Relaxed structures from a DFT study of the etch step (*Si)2Ge(OH)2 + H2O(g) → (*Si)Ge(OH)3 + *SiH (H2O breaking the Ge-Si back bond; once the site has reacted with 1 H2O) on Si0.5Ge0.5(100)-(2×1), with one H on each dimer atom

They can include metastable forms, forms that only their symmetry keeps from distorting, and reference structures, such as a clean host or a free molecule. Many lattices were held, and may come from another functional. Learned potentials proposed many of the starting structures, and made any amorphous part.

A slab (28 Ge, 28 H, 3 O and 28 Si atoms), relaxed in r2SCAN+rVV10 with the first 32 atoms held:
87
Lattice="11.0667 0 0 0 11.0667 0 0 0 25" pbc="T T F"
H 3.598 0.842 6.015
H 9.121 0.841 6.005
H 4.704 1.916 6.021
H 10.257 1.954 6.036
H 0.807 3.582 6.037
H 6.372 3.599 6.016
H 1.93 4.685 6.029
H 7.483 4.721 6.046
H 9.133 6.326 6.044
H 3.584 6.371 6
H 4.724 7.489 6.036
H 10.237 7.505 6.044
H 0.831 9.102 6.049
H 6.342 9.119 6.042
H 1.928 10.234 6.016
H 7.467 10.225 6.018
Ge 2.767 0 6.959
Ge 8.3 0 6.959
Si 0 2.767 6.959
Ge 5.533 2.767 6.959
Ge 2.767 5.533 6.959
Si 8.3 5.533 6.959
Si 0 8.3 6.959
Si 5.533 8.3 6.959
Si 1.383 1.383 8.343
Ge 6.917 1.383 8.343
Si 4.15 4.15 8.343
Ge 9.683 4.15 8.343
Si 1.383 6.917 8.343
Si 6.917 6.917 8.343
Ge 4.15 9.683 8.343
Ge 9.683 9.683 8.343
Si 2.726 2.808 9.672
Si 0.061 5.518 9.706
Ge 5.543 5.532 9.724
Si 8.257 8.305 9.692
Si 5.556 11.046 9.717
Ge 0.005 0.023 9.77
Ge 8.331 2.743 9.77
Ge 2.724 8.289 9.766
Ge 4.113 1.374 10.983
Ge 9.653 6.889 10.994
Si 1.383 4.14 11.133
Si 6.937 4.142 11.06
Si 1.336 9.668 11.146
Si 9.724 1.409 11.187
Ge 4.182 6.945 11.205
Ge 6.92 9.677 11.181
Ge 5.527 2.774 12.371
Si 8.295 5.505 12.352
Si 2.776 11.039 12.364
Si 0.049 2.744 12.536
Ge 10.952 8.267 12.506
Ge 8.341 0.064 12.616
Ge 2.759 5.526 12.598
Si 5.552 8.314 12.649
Si 1.517 1.341 13.791
Ge 9.652 4.175 13.83
Si 6.986 6.799 13.792
Ge 4.258 4.128 13.947
Si 4.106 9.785 13.854
Ge 6.825 1.456 13.957
Ge 1.323 6.97 13.978
Si 9.792 9.788 13.975
H 8.098 7.476 14.513
Si 4.982 0.487 15.122
Ge 3.284 2.238 15.13
Si 6.104 5.094 15.135
Ge 2.288 8.9 15.148
Si 0.599 10.687 15.068
Ge 7.793 3.319 15.185
Si 11.02 5.506 15.256
O 6.797 8.98 15.881
Ge 8.525 9.451 15.981
H 0.797 4.614 16.101
H 10.125 6.247 16.192
H 0.265 0.033 16.464
H 5.257 0.141 16.546
H 5.744 5.526 16.516
H 2.828 2.561 16.57
H 8.213 2.991 16.633
H 2.678 8.581 16.609
H 6.333 9.429 16.601
O 8.326 0.016 16.69
H 9.673 7.723 17.042
H 9.075 0.238 17.255
O 9.323 8.582 17.312

A slab (28 Ge, 28 H, 3 O and 28 Si atoms), relaxed in r2SCAN+rVV10 with the first 32 atoms held:
87
Lattice="11.0667 0 0 0 11.0667 0 0 0 25" pbc="T T F"
H 3.598 0.842 6.015
H 9.121 0.841 6.005
H 4.704 1.916 6.021
H 10.257 1.954 6.036
H 0.807 3.582 6.037
H 6.372 3.599 6.016
H 1.93 4.685 6.029
H 7.483 4.721 6.046
H 9.133 6.326 6.044
H 3.584 6.371 6
H 4.724 7.489 6.036
H 10.237 7.505 6.044
H 0.831 9.102 6.049
H 6.342 9.119 6.042
H 1.928 10.234 6.016
H 7.467 10.225 6.018
Ge 2.767 0 6.959
Ge 8.3 0 6.959
Si 0 2.767 6.959
Ge 5.533 2.767 6.959
Ge 2.767 5.533 6.959
Si 8.3 5.533 6.959
Si 0 8.3 6.959
Si 5.533 8.3 6.959
Si 1.383 1.383 8.343
Ge 6.917 1.383 8.343
Si 4.15 4.15 8.343
Ge 9.683 4.15 8.343
Si 1.383 6.917 8.343
Si 6.917 6.917 8.343
Ge 4.15 9.683 8.343
Ge 9.683 9.683 8.343
Si 2.726 2.805 9.674
Si 0.058 5.509 9.706
Ge 5.554 5.526 9.726
Ge 2.736 8.286 9.743
Si 8.252 8.306 9.692
Si 5.549 11.048 9.722
Ge 0.004 0.026 9.766
Ge 8.324 2.757 9.789
Ge 4.116 1.384 10.997
Ge 9.663 6.898 10.987
Si 1.371 4.122 11.136
Si 6.958 4.183 11.108
Si 1.376 9.678 11.106
Si 9.709 1.395 11.194
Ge 4.168 6.929 11.181
Ge 6.904 9.669 11.185
Ge 5.541 2.779 12.382
Si 8.32 5.574 12.42
Ge 11.007 8.288 12.432
Si 2.764 11.047 12.373
Si 0.026 2.729 12.545
Ge 8.337 0.033 12.63
Ge 2.761 5.51 12.58
Si 5.502 8.305 12.63
Si 1.455 1.292 13.816
Si 6.935 6.841 13.844
Ge 4.217 4.086 13.948
Ge 9.655 4.183 13.86
Ge 1.331 6.971 13.935
Si 9.79 9.686 13.928
Si 4.085 9.786 13.861
Ge 6.816 1.437 13.964
Si 4.989 0.456 15.149
Ge 3.256 2.18 15.132
Si 6.059 5.071 15.129
Ge 2.273 8.881 15.149
Si 0.527 10.617 15.105
Ge 7.779 3.316 15.188
Si 0.124 5.387 15.233
Ge 8.189 8.413 15.174
O 7.016 9.648 15.714
H 1.104 4.403 15.772
H 10.541 5.966 16.446
H 5.714 5.483 16.524
H 6.547 9.296 16.504
H 0.178 11.032 16.493
H 5.207 0.153 16.586
H 2.805 2.539 16.567
H 8.187 2.993 16.644
H 2.67 8.531 16.602
H 9.312 7.043 16.743
O 8.66 7.755 16.795
H 7.063 7.852 17.828
H 5.554 7.543 17.852
O 6.186 8.263 17.941

A slab (28 Ge, 28 H, 3 O and 28 Si atoms), relaxed in r2SCAN+rVV10 with the first 32 atoms held:
87
Lattice="11.0667 0 0 0 11.0667 0 0 0 25" pbc="T T F"
H 3.598 0.842 6.015
H 9.121 0.841 6.005
H 4.704 1.916 6.021
H 10.257 1.954 6.036
H 0.807 3.582 6.037
H 6.372 3.599 6.016
H 1.93 4.685 6.029
H 7.483 4.721 6.046
H 9.133 6.326 6.044
H 3.584 6.371 6
H 4.724 7.489 6.036
H 10.237 7.505 6.044
H 0.831 9.102 6.049
H 6.342 9.119 6.042
H 1.928 10.234 6.016
H 7.467 10.225 6.018
Ge 2.767 0 6.959
Ge 8.3 0 6.959
Si 0 2.767 6.959
Ge 5.533 2.767 6.959
Ge 2.767 5.533 6.959
Si 8.3 5.533 6.959
Si 0 8.3 6.959
Si 5.533 8.3 6.959
Si 1.383 1.383 8.343
Ge 6.917 1.383 8.343
Si 4.15 4.15 8.343
Ge 9.683 4.15 8.343
Si 1.383 6.917 8.343
Si 6.917 6.917 8.343
Ge 4.15 9.683 8.343
Ge 9.683 9.683 8.343
Si 2.725 2.807 9.675
Si 0.058 5.509 9.707
Ge 5.554 5.526 9.727
Ge 2.737 8.286 9.743
Si 8.252 8.305 9.692
Si 5.548 11.047 9.721
Ge 0.006 0.024 9.765
Ge 8.325 2.757 9.786
Ge 4.114 1.382 10.996
Ge 9.665 6.9 10.987
Si 1.373 4.125 11.139
Si 6.959 4.18 11.106
Si 1.376 9.675 11.108
Si 9.714 1.4 11.187
Ge 4.164 6.926 11.182
Ge 6.903 9.667 11.182
Ge 5.537 2.78 12.379
Si 8.327 5.567 12.416
Ge 11.01 8.284 12.438
Si 2.765 11.044 12.374
Si 0.025 2.733 12.544
Ge 8.339 0.038 12.612
Ge 2.751 5.519 12.589
Si 5.497 8.305 12.63
Si 1.454 1.295 13.812
Si 6.921 6.818 13.83
Ge 4.211 4.085 13.945
Ge 9.665 4.189 13.866
Si 9.776 9.69 13.915
Si 4.077 9.778 13.865
Ge 6.813 1.43 13.953
Ge 1.311 6.96 13.959
Si 4.985 0.45 15.143
Ge 3.258 2.178 15.132
Si 6.056 5.057 15.134
Ge 8.181 8.386 15.123
Si 0.524 10.612 15.087
Ge 7.782 3.309 15.172
Ge 2.265 8.873 15.153
Si 0.13 5.362 15.271
H 1.143 4.347 15.684
O 6.875 9.461 15.733
H 5.731 5.49 16.526
H 10.571 5.901 16.5
H 7.264 9.998 16.454
H 0.186 11.041 16.479
H 5.229 0.161 16.58
H 2.816 2.536 16.569
H 8.185 2.979 16.631
H 2.652 8.553 16.614
O 8.985 7.816 16.653
H 8.444 7.161 17.111
H 8.95 9.487 17.615
H 9.284 10.992 17.646
O 8.559 10.369 17.759

A slab (28 Ge, 28 H, 3 O and 28 Si atoms), relaxed in r2SCAN+rVV10 with the first 32 atoms held:
87
Lattice="11.0667 0 0 0 11.0667 0 0 0 25" pbc="T T F"
H 3.598 0.842 6.015
H 9.121 0.841 6.005
H 4.704 1.916 6.021
H 10.257 1.954 6.036
H 0.807 3.582 6.037
H 6.372 3.599 6.016
H 1.93 4.685 6.029
H 7.483 4.721 6.046
H 9.133 6.326 6.044
H 3.584 6.371 6
H 4.724 7.489 6.036
H 10.237 7.505 6.044
H 0.831 9.102 6.049
H 6.342 9.119 6.042
H 1.928 10.234 6.016
H 7.467 10.225 6.018
Ge 2.767 0 6.959
Ge 8.3 0 6.959
Si 0 2.767 6.959
Ge 5.533 2.767 6.959
Ge 2.767 5.533 6.959
Si 8.3 5.533 6.959
Si 0 8.3 6.959
Si 5.533 8.3 6.959
Si 1.383 1.383 8.343
Ge 6.917 1.383 8.343
Si 4.15 4.15 8.343
Ge 9.683 4.15 8.343
Si 1.383 6.917 8.343
Si 6.917 6.917 8.343
Ge 4.15 9.683 8.343
Ge 9.683 9.683 8.343
Si 2.724 2.808 9.675
Si 0.058 5.51 9.706
Ge 5.556 5.525 9.727
Ge 2.734 8.287 9.741
Si 8.253 8.305 9.692
Si 5.55 11.048 9.72
Ge 0.003 0.027 9.768
Ge 8.324 2.756 9.79
Ge 4.119 1.387 10.994
Ge 9.663 6.897 10.988
Si 1.37 4.126 11.139
Si 6.961 4.182 11.112
Si 1.375 9.676 11.107
Si 9.709 1.396 11.198
Ge 4.161 6.926 11.175
Ge 6.906 9.671 11.181
Ge 5.541 2.779 12.386
Si 8.322 5.575 12.426
Ge 11.007 8.284 12.435
Si 2.766 11.05 12.366
Si 0.015 2.743 12.548
Ge 8.337 0.031 12.632
Ge 2.758 5.513 12.585
Si 5.498 8.303 12.615
Si 1.459 1.308 13.802
Si 6.92 6.844 13.83
Si 4.093 9.789 13.85
Ge 9.659 4.201 13.884
Ge 1.313 6.956 13.947
Si 9.776 9.671 13.931
Ge 6.825 1.443 13.969
Ge 4.222 4.094 13.951
Si 4.991 0.46 15.141
Ge 3.259 2.183 15.128
Si 6.057 5.083 15.138
Ge 2.271 8.882 15.12
Si 0.529 10.622 15.066
Ge 7.776 3.33 15.195
Ge 8.226 8.33 15.174
Si 0.168 5.341 15.27
H 1.21 4.32 15.583
O 7.106 9.595 15.839
H 5.706 5.508 16.524
H 0.202 11.052 16.465
H 5.21 0.139 16.576
H 2.81 2.519 16.569
H 8.176 2.995 16.65
H 10.693 5.828 16.559
O 8.739 7.394 16.592
H 2.659 8.562 16.592
H 6.748 9.283 16.68
H 9.483 7.809 17.074
H 0.672 8.06 17.708
H 0.027 9.442 17.711
O 10.916 8.516 17.919

A slab (28 Ge, 28 H, 3 O and 28 Si atoms), relaxed in r2SCAN+rVV10 with the first 32 atoms held:
87
Lattice="11.0667 0 0 0 11.0667 0 0 0 25" pbc="T T F"
H 3.598 0.842 6.015
H 9.121 0.841 6.005
H 4.704 1.916 6.021
H 10.257 1.954 6.036
H 0.807 3.582 6.037
H 6.372 3.599 6.016
H 1.93 4.685 6.029
H 7.483 4.721 6.046
H 9.133 6.326 6.044
H 3.584 6.371 6
H 4.724 7.489 6.036
H 10.237 7.505 6.044
H 0.831 9.102 6.049
H 6.342 9.119 6.042
H 1.928 10.234 6.016
H 7.467 10.225 6.018
Ge 2.767 0 6.959
Ge 8.3 0 6.959
Si 0 2.767 6.959
Ge 5.533 2.767 6.959
Ge 2.767 5.533 6.959
Si 8.3 5.533 6.959
Si 0 8.3 6.959
Si 5.533 8.3 6.959
Si 1.383 1.383 8.343
Ge 6.917 1.383 8.343
Si 4.15 4.15 8.343
Ge 9.683 4.15 8.343
Si 1.383 6.917 8.343
Si 6.917 6.917 8.343
Ge 4.15 9.683 8.343
Ge 9.683 9.683 8.343
Si 2.726 2.805 9.675
Si 0.059 5.509 9.705
Ge 5.554 5.527 9.726
Ge 2.735 8.287 9.743
Si 8.252 8.306 9.692
Si 5.549 11.048 9.721
Ge 0.004 0.027 9.766
Ge 8.324 2.758 9.788
Ge 4.117 1.384 10.997
Ge 9.665 6.898 10.985
Si 1.372 4.123 11.137
Si 6.957 4.182 11.107
Si 1.377 9.68 11.105
Si 9.709 1.397 11.192
Ge 4.167 6.93 11.18
Ge 6.905 9.67 11.184
Ge 5.54 2.78 12.382
Si 8.321 5.573 12.417
Ge 11.009 8.289 12.429
Si 2.766 11.048 12.374
Si 0.027 2.729 12.544
Ge 8.337 0.037 12.627
Ge 2.761 5.511 12.582
Si 5.501 8.306 12.627
Si 1.456 1.293 13.816
Si 6.934 6.841 13.836
Ge 4.215 4.086 13.949
Ge 9.654 4.182 13.858
Ge 1.33 6.973 13.937
Si 9.793 9.69 13.921
Si 4.086 9.786 13.862
Ge 6.815 1.439 13.963
Si 4.992 0.456 15.149
Ge 3.257 2.179 15.135
Si 6.058 5.075 15.126
Si 0.528 10.618 15.103
Ge 7.777 3.32 15.185
Si 0.124 5.383 15.231
Ge 8.193 8.414 15.158
Ge 2.273 8.882 15.151
O 7.022 9.651 15.699
H 1.108 4.397 15.761
H 5.717 5.492 16.52
H 10.545 5.953 16.451
H 6.564 9.308 16.5
H 0.175 11.034 16.491
H 5.211 0.151 16.585
H 2.807 2.537 16.571
H 8.185 2.996 16.64
H 2.669 8.533 16.605
H 9.316 7.048 16.732
O 8.668 7.763 16.781
H 7.1 7.888 17.83
H 5.589 7.592 17.896
O 6.228 8.307 17.957

A slab (28 Ge, 28 H, 3 O and 28 Si atoms), relaxed in r2SCAN+rVV10 with the first 32 atoms held:
87
Lattice="11.0667 0 0 0 11.0667 0 0 0 25" pbc="T T F"
H 3.598 0.842 6.015
H 9.121 0.841 6.006
H 4.704 1.916 6.021
H 10.257 1.954 6.036
H 0.807 3.582 6.037
H 6.372 3.599 6.017
H 1.93 4.685 6.029
H 7.483 4.721 6.046
H 9.133 6.326 6.044
H 3.584 6.371 6
H 4.724 7.488 6.036
H 10.237 7.505 6.044
H 0.831 9.102 6.049
H 6.342 9.119 6.042
H 1.928 10.234 6.017
H 7.467 10.225 6.018
Ge 2.767 0 6.959
Ge 8.3 0 6.959
Si 0 2.767 6.959
Ge 5.533 2.767 6.959
Ge 2.767 5.533 6.959
Si 8.3 5.533 6.959
Si 0 8.3 6.959
Si 5.533 8.3 6.959
Si 1.383 1.383 8.343
Ge 6.917 1.383 8.343
Si 4.15 4.15 8.343
Ge 9.683 4.15 8.343
Si 1.383 6.917 8.343
Si 6.917 6.917 8.343
Ge 4.15 9.683 8.343
Ge 9.683 9.683 8.343
Si 2.723 2.81 9.672
Si 0.059 5.518 9.707
Ge 5.545 5.53 9.726
Si 8.257 8.305 9.692
Si 5.555 11.046 9.717
Ge 0.006 0.021 9.77
Ge 8.331 2.743 9.772
Ge 2.726 8.289 9.767
Ge 4.109 1.375 10.981
Ge 9.651 6.889 10.997
Si 1.381 4.141 11.135
Si 6.939 4.143 11.066
Si 1.336 9.664 11.148
Si 9.726 1.41 11.187
Ge 4.182 6.941 11.207
Ge 6.918 9.675 11.181
Ge 5.524 2.772 12.371
Si 8.294 5.511 12.362
Si 2.773 11.04 12.363
Si 0.042 2.751 12.539
Ge 10.96 8.255 12.511
Ge 8.342 0.062 12.613
Ge 2.754 5.529 12.601
Si 5.549 8.315 12.651
Si 1.512 1.345 13.788
Ge 9.657 4.19 13.84
Si 6.978 6.8 13.803
Ge 4.252 4.125 13.946
Si 4.096 9.781 13.854
Ge 6.825 1.454 13.954
Ge 1.312 6.952 13.996
Si 9.794 9.783 13.966
H 8.076 7.471 14.55
Si 4.973 0.49 15.112
Ge 3.275 2.24 15.136
Si 6.094 5.088 15.137
Ge 2.28 8.891 15.149
Si 0.6 10.685 15.058
Ge 7.791 3.32 15.18
Si 11.041 5.473 15.294
H 0.877 4.512 15.993
O 6.822 8.928 16.027
Ge 8.539 9.428 15.965
H 10.222 6.186 16.304
H 0.253 0.036 16.453
H 5.265 0.127 16.533
H 5.735 5.513 16.52
H 6.34 9.607 16.523
H 2.816 2.552 16.577
H 8.205 2.98 16.629
H 2.672 8.595 16.614
O 8.32 11.046 16.721
H 9.165 0.392 16.938
O 9.471 8.409 17.092
H 8.975 8.254 17.905
